Relaxed surfaces of ZrVO4 (P2/c)

Miller indices refer to the conventional cell with roughly a = 4.9 Å, b = 5.2 Å, c = 5.1 Å, beta = 97.3°. A slab's termination, or an adsorbate's site, needn't be the most stable one. Unless it was free, the lattice is the bulk crystal's, which may come from another functional.

A (010) slab with H added as an adsorbate (1 H, 32 O, 8 V and 8 Zr atoms, net moment 1 μB), relaxed in r2SCAN+U with the first 16 atoms held:
49
Lattice="5.0218 0 0 1.1864 9.6578 0 0 0 24.4702" pbc="T T F"
O 5.149 1.292 6.171
O 3.125 3.433 6.23
O 5.743 6.12 6.17
O 3.718 8.263 6.231
Zr 2.007 4.694 7.14
Zr 2.6 9.523 7.14
V 4.249 2.247 7.241
V 4.843 7.076 7.24
O 2.751 1.195 7.948
O 5.453 3.621 7.933
O 3.345 6.024 7.948
O 6.047 8.45 7.933
O 0.164 1.298 8.774
O 2.934 3.579 8.82
O 0.758 6.127 8.774
O 3.527 8.408 8.82
V 1.576 2.431 9.383
V 2.177 7.252 9.351
Zr 3.799 0.019 9.76
Zr 4.348 4.829 9.765
O 2.187 1.144 10.522
O 0.9 3.676 10.543
O 2.774 6.004 10.516
O 1.503 8.482 10.536
O 4.705 1.086 11.404
O 3.417 3.765 11.417
O 5.286 5.969 11.47
O 4.027 8.525 11.48
Zr 1.202 0.008 12.157
Zr 1.875 4.805 12.202
V 4.104 2.455 12.635
V 4.638 7.232 12.577
O 2.601 1.282 13.241
O 3.257 6.122 13.2
O 6.025 8.395 13.245
O 0.559 3.544 13.308
O 2.951 3.657 14.038
O 0.161 1.184 14.05
O 0.764 6.079 14.067
O 3.489 8.458 14.081
V 1.638 2.341 14.561
V 2.02 7.368 14.725
Zr 3.712 0.029 14.795
Zr 4.26 4.974 14.841
O 2.495 1.414 15.78
O 3.112 6.202 15.79
O 1.114 8.362 15.819
O 0.478 3.557 15.884
H 0.622 3.418 16.823

A (010) slab with H added as an adsorbate (1 H, 32 O, 8 V and 8 Zr atoms, net moment 1 μB), relaxed in r2SCAN+U with the first 16 atoms held:
49
Lattice="5.0218 0 0 1.1864 9.6578 0 0 0 24.4702" pbc="T T F"
O 5.149 1.292 6.171
O 3.125 3.433 6.23
O 5.743 6.12 6.17
O 3.718 8.263 6.231
Zr 2.007 4.694 7.14
Zr 2.6 9.523 7.14
V 4.249 2.247 7.241
V 4.843 7.076 7.24
O 2.751 1.195 7.948
O 5.453 3.621 7.933
O 3.345 6.024 7.948
O 6.047 8.45 7.933
O 0.164 1.298 8.774
O 2.934 3.579 8.82
O 0.758 6.127 8.774
O 3.527 8.408 8.82
V 1.575 2.429 9.381
V 2.162 7.266 9.353
Zr 3.794 0.019 9.764
Zr 4.346 4.832 9.762
O 2.193 1.161 10.54
O 0.902 3.687 10.533
O 2.771 6.006 10.529
O 1.496 8.484 10.525
O 4.702 1.075 11.404
O 3.41 3.755 11.412
O 5.274 5.971 11.474
O 4.011 8.527 11.481
Zr 1.214 0.033 12.203
Zr 1.89 4.826 12.159
V 4.009 2.386 12.63
V 4.663 7.265 12.58
O 0.49 3.554 13.247
O 3.277 6.098 13.248
O 6.043 8.375 13.201
O 2.547 1.285 13.316
O 0.15 1.177 14.024
O 2.929 3.654 14.045
O 0.786 6.041 14.084
O 3.516 8.413 14.077
V 1.455 2.494 14.562
V 2.256 7.128 14.732
Zr 4.402 4.807 14.796
Zr 5.037 9.529 14.836
O 0.604 3.423 15.781
O 3.156 6.125 15.821
O 1.167 8.299 15.789
O 2.619 1.286 15.891
H 2.412 1.365 16.826

A (010) slab with H added as an adsorbate (1 H, 32 O, 8 V and 8 Zr atoms, net moment 1 μB), relaxed in r2SCAN+U with the first 16 atoms held:
49
Lattice="5.0218 0 0 1.1864 9.6578 0 0 0 24.4702" pbc="T T F"
O 5.149 1.292 6.171
O 3.125 3.433 6.23
O 5.743 6.12 6.17
O 3.718 8.263 6.231
Zr 2.007 4.694 7.14
Zr 2.6 9.523 7.14
V 4.249 2.247 7.241
V 4.843 7.076 7.24
O 2.751 1.195 7.948
O 5.453 3.621 7.933
O 3.345 6.024 7.948
O 6.047 8.45 7.933
O 0.164 1.298 8.774
O 2.934 3.579 8.82
O 0.758 6.127 8.774
O 3.527 8.408 8.82
V 1.577 2.427 9.353
V 2.165 7.265 9.379
Zr 3.75 0.006 9.769
Zr 4.395 4.844 9.757
O 2.171 1.178 10.526
O 0.918 3.663 10.529
O 2.788 5.978 10.527
O 1.488 8.508 10.533
O 5.3 5.914 11.404
O 3.994 8.594 11.423
O 4.668 1.132 11.473
O 3.438 3.686 11.485
Zr 1.814 4.868 12.156
Zr 2.459 9.645 12.198
V 3.989 2.385 12.593
V 4.652 7.263 12.627
O 2.61 1.311 13.25
O 5.453 3.542 13.216
O 3.2 6.087 13.27
O 1.106 8.388 13.265
O 5.164 1.241 14.048
O 2.91 3.623 14.068
O 0.756 6.018 14.063
O 3.513 8.468 14.067
V 1.405 2.554 14.601
V 2.195 7.189 14.691
Zr 4.296 4.881 14.792
Zr 5.052 9.543 14.832
O 0.56 3.477 15.779
O 3.11 6.182 15.817
O 1.133 8.319 15.832
O 2.593 1.316 15.855
H 2.408 1.391 16.794

A (010) slab with H added as an adsorbate (1 H, 32 O, 8 V and 8 Zr atoms, net moment 1 μB), relaxed in r2SCAN+U with the first 16 atoms held:
49
Lattice="5.0218 0 0 1.1864 9.6578 0 0 0 24.4702" pbc="T T F"
O 5.149 1.292 6.171
O 3.125 3.433 6.23
O 5.743 6.12 6.17
O 3.718 8.263 6.231
Zr 2.007 4.694 7.14
Zr 2.6 9.523 7.14
V 4.249 2.247 7.241
V 4.843 7.076 7.24
O 2.751 1.195 7.948
O 5.453 3.621 7.933
O 3.345 6.024 7.948
O 6.047 8.45 7.933
O 0.164 1.298 8.774
O 2.934 3.579 8.82
O 0.758 6.127 8.774
O 3.527 8.408 8.82
V 1.577 2.428 9.377
V 2.169 7.257 9.377
Zr 3.775 0.011 9.749
Zr 4.366 4.838 9.75
O 2.169 1.141 10.517
O 0.914 3.681 10.533
O 2.76 5.968 10.508
O 1.516 8.526 10.521
O 4.679 1.147 11.442
O 3.434 3.698 11.44
O 5.272 5.962 11.438
O 4.041 8.535 11.458
Zr 1.24 0.004 12.213
Zr 1.832 4.813 12.218
V 4.074 2.435 12.59
V 4.634 7.236 12.577
O 3.25 6.118 13.144
O 2.682 1.272 13.199
O 5.421 3.557 13.231
O 1.051 8.333 13.173
O 0.18 1.157 13.977
O 2.877 3.672 13.957
O 0.764 6.031 14.016
O 3.493 8.458 14.016
V 1.569 2.378 14.632
V 2.012 7.366 14.686
Zr 3.688 0.072 14.823
Zr 4.228 4.948 14.801
O 3.109 6.191 15.739
O 2.627 1.313 15.842
O 1.13 8.328 15.782
O 5.412 3.575 15.909
H 0.468 3.428 16.855

A (010) slab (32 O, 8 V and 8 Zr atoms), relaxed in r2SCAN+U with the first 16 atoms held:
48
Lattice="5.0218 0 0 1.1864 9.6578 0 0 0 24.4702" pbc="T T F"
O 5.149 1.292 6.171
O 3.125 3.433 6.23
O 5.743 6.12 6.17
O 3.718 8.263 6.231
Zr 2.007 4.694 7.14
Zr 2.6 9.523 7.14
V 4.249 2.247 7.241
V 4.843 7.076 7.24
O 2.751 1.195 7.948
O 5.453 3.621 7.933
O 3.345 6.024 7.948
O 6.047 8.45 7.933
O 0.164 1.298 8.774
O 2.934 3.579 8.82
O 0.758 6.127 8.774
O 3.527 8.408 8.82
V 1.577 2.428 9.377
V 2.17 7.257 9.377
Zr 3.775 0.01 9.749
Zr 4.369 4.84 9.749
O 2.17 1.138 10.508
O 0.917 3.69 10.525
O 2.763 5.967 10.508
O 1.51 8.52 10.525
O 4.685 1.144 11.441
O 5.278 5.973 11.44
O 3.431 3.696 11.456
O 4.024 8.524 11.457
Zr 1.825 4.823 12.216
Zr 2.419 9.652 12.218
V 4.023 2.406 12.588
V 4.616 7.235 12.588
O 2.667 1.254 13.144
O 3.261 6.083 13.144
O 5.434 3.538 13.193
O 6.027 8.367 13.193
O 5.167 1.215 14.035
O 2.848 3.639 14.016
O 5.76 6.044 14.034
O 3.44 8.468 14.016
V 1.348 2.59 14.726
V 1.94 7.419 14.726
Zr 3.592 0.141 14.825
Zr 4.185 4.97 14.825
O 2.472 1.401 15.734
O 3.065 6.229 15.733
O 0.448 3.544 15.797
O 1.04 8.372 15.797
